Relaxed surfaces of Pd3Se4 (Fd-3m)

Miller indices refer to the conventional cell with roughly a = 10.5 Å. A slab's termination, or an adsorbate's site, needn't be the most stable one. Unless it was free, the lattice is the bulk crystal's, which may come from another functional.

A (111) slab (24 Pd and 32 Se atoms), relaxed in r2SCAN+rVV10:
56
Lattice="7.4242 0 0 0 12.8591 0 0 0 26.4037" pbc="T T F"
Pd 5.568 3.856 7.535
Se 5.568 1.615 8.56
Se 1.856 8.128 8.571
Se 1.856 1.278 8.801
Se 0.094 4.52 8.802
Se 3.618 4.52 8.802
Se 5.568 7.708 8.842
Se 3.73 10.926 8.78
Se 7.406 10.926 8.78
Pd 1.856 6.004 9.842
Pd 5.568 12.146 9.911
Pd 0.012 2.358 10.127
Pd 3.7 2.358 10.127
Pd 5.568 5.556 10.146
Pd 0.005 8.803 10.139
Pd 3.707 8.803 10.139
Pd 1.856 11.974 10.096
Se 0.01 0.193 11.438
Se 3.702 0.193 11.438
Se 5.568 3.402 11.444
Se 1.856 9.86 11.42
Se 3.768 6.663 11.557
Se 7.369 6.663 11.557
Se 1.856 3.052 11.691
Se 5.568 9.483 11.723
Pd 1.856 5.363 12.522
Pd 5.568 11.781 12.597
Pd 1.856 1.06 13.188
Pd 5.568 7.512 13.216
Pd 1.856 9.651 13.806
Pd 5.568 3.209 13.882
Se 5.568 5.521 14.713
Se 1.856 11.948 14.681
Se 0.056 1.91 14.847
Se 3.656 1.91 14.847
Se 1.856 5.171 14.96
Se 3.722 8.38 14.965
Se 7.414 8.38 14.965
Se 5.568 11.572 14.983
Pd 1.856 3.017 16.258
Pd 3.724 6.215 16.277
Pd 7.412 6.215 16.277
Pd 5.568 9.458 16.308
Pd 3.717 12.629 16.265
Pd 7.419 12.629 16.265
Pd 1.856 9.286 16.492
Pd 5.568 2.569 16.562
Se 1.856 0.865 17.562
Se 3.806 4.053 17.601
Se 7.33 4.053 17.601
Se 5.568 7.295 17.603
Se 0.018 10.506 17.624
Se 3.694 10.506 17.624
Se 5.568 0.445 17.833
Se 1.856 6.957 17.844
Pd 1.856 4.717 18.869

A (111) slab (12 Pd and 16 Se atoms), relaxed in r2SCAN+rVV10 with the first 11 atoms held:
28
Lattice="7.4242 0 0 -3.7121 6.4296 0 0 0 25.646" pbc="T T F"
Se 1.856 3.215 11.505
Se 3.86 0.085 11.626
Se 7.277 0.085 11.626
Se 5.568 3.044 11.626
Pd -1.856 5.358 12.444
Pd 5.568 1.072 13.202
Pd 1.856 3.215 13.96
Se -0.148 2.058 14.778
Se 3.86 2.058 14.778
Se 1.856 5.529 14.778
Se -1.856 5.358 14.898
Pd 1.856 3.215 7.322
Pd -1.856 5.358 8.184
Se 1.856 1.228 8.698
Se 0.135 4.208 8.698
Se 3.577 4.208 8.698
Se 5.568 1.072 8.846
Pd -0.009 2.138 10.175
Pd 3.722 2.138 10.175
Pd 1.856 5.369 10.175
Pd -1.856 3.239 16.232
Pd -3.691 6.417 16.232
Pd -0.021 6.417 16.232
Pd 1.856 3.215 16.852
Se 5.568 1.072 17.535
Se 1.856 0.904 17.67
Se -0.145 4.37 17.67
Se 3.857 4.37 17.67

A (210) slab (30 Pd and 40 Se atoms), relaxed in r2SCAN+rVV10 with the first 23 atoms held:
70
Lattice="10.4994 0 0 -5.2497 11.7387 0 0 0 26.2055" pbc="T T F"
Se -0.104 8.264 10.942
Pd 1.312 0.587 11.389
Se 5.145 4.649 11.835
Se 2.52 10.705 11.929
Pd 2.625 4.695 11.976
Se -2.52 10.425 12.022
Pd 0 10.565 11.976
Se 0.104 4.742 12.116
Pd 3.937 8.804 12.563
Se 5.354 1.127 13.009
Pd 7.875 1.174 13.149
Pd 0 7.043 13.149
Se -2.52 7.183 13.103
Se 2.52 6.903 13.196
Se -0.104 1.221 13.29
Pd 6.562 5.282 13.736
Se -0.104 9.344 14.183
Pd 0 3.522 14.323
Se 2.52 3.662 14.277
Pd -2.625 9.391 14.323
Se 7.979 3.381 14.37
Se 5.354 9.438 14.463
Pd 3.937 1.761 14.91
Se -0.139 6.755 7.468
Se 5.511 7.295 7.558
Pd -2.526 7.221 7.66
Se 1.076 1.338 7.791
Se -0.235 4.376 7.788
Se 2.802 9.694 8.354
Se -2.746 9.655 8.548
Se 4.793 3.583 8.645
Pd 5.26 9.561 8.55
Pd 1.797 3.536 8.772
Pd 2.996 0.37 8.992
Pd 1.386 7.826 9.053
Se 10.278 0.113 9.46
Pd 7.831 0.084 9.566
Se 2.614 5.751 9.631
Se 7.687 5.919 9.64
Pd 5.157 5.869 9.657
Se 5.285 0.067 9.801
Pd -1.185 4.122 10.098
Se 5.343 8.135 10.726
Se 7.791 2.262 10.822
Pd 5.238 2.382 10.819
Se 2.749 2.454 10.808
Pd -2.648 8.228 10.757
Se -0.087 5.793 15.383
Se 7.991 0.106 15.5
Pd 2.599 5.868 15.531
Se -2.726 11.618 15.451
Pd -5.229 11.716 15.509
Se 5.145 5.976 15.602
Pd 7.923 5.526 16.125
Pd 1.314 9.891 16.111
Se -0.054 2.294 16.539
Se -2.789 8.109 16.552
Pd 5.195 8.196 16.605
Pd 7.951 2.254 16.757
Se 5.525 2.386 16.766
Se 2.756 8.026 16.776
Pd 5.369 4.629 17.645
Pd 3.911 0.919 17.676
Pd -2.683 10.319 17.69
Se 5.33 10.44 17.699
Se 2.89 4.751 17.753
Se -0.208 10.531 17.875
Pd 1.868 2.599 18.008
Se 7.728 4.245 18.235
Se 2.092 0.556 19.266

A (110) slab (18 Pd and 24 Se atoms), relaxed in r2SCAN+rVV10 with the first 14 atoms held:
42
Lattice="7.4242 0 0 0 10.4994 0 0 0 23.708" pbc="T T F"
Pd 0 0 10.852
Pd 3.712 0 10.852
Se 3.86 2.52 10.852
Se 7.277 2.52 10.852
Pd 1.856 3.937 10.852
Pd 5.568 6.562 10.852
Se 0.148 7.979 10.852
Se 3.564 7.979 10.852
Se 5.568 0.104 12.56
Se 1.856 10.395 12.56
Pd 5.568 2.625 12.708
Pd 1.856 7.875 12.708
Se 5.568 5.145 12.856
Se 1.856 5.354 12.856
Se 4.03 2.816 7.032
Se 3.39 7.675 7.027
Se 7.272 2.81 7.165
Pd 0.004 5.25 7.224
Pd 3.708 5.245 7.156
Se 0.143 7.689 7.172
Pd 1.985 2.573 8.441
Pd 5.43 7.926 8.446
Se 1.886 5.166 8.774
Se 5.543 5.335 8.768
Pd 5.58 2.656 8.957
Pd 1.843 7.845 8.956
Se 1.855 0.102 9.129
Se 5.568 10.399 9.129
Se 0.038 2.739 14.499
Pd 0 5.25 14.522
Pd 3.713 5.25 14.54
Se 3.592 7.794 14.549
Se 7.387 7.761 14.499
Pd 1.965 1.22 14.592
Se 3.833 2.706 14.551
Pd 5.459 9.28 14.593
Pd 5.773 2.505 16.191
Se 5.568 4.954 16.227
Se 1.858 5.546 16.227
Pd 1.652 7.995 16.19
Se 6.218 0.119 16.546
Se 1.208 10.381 16.545
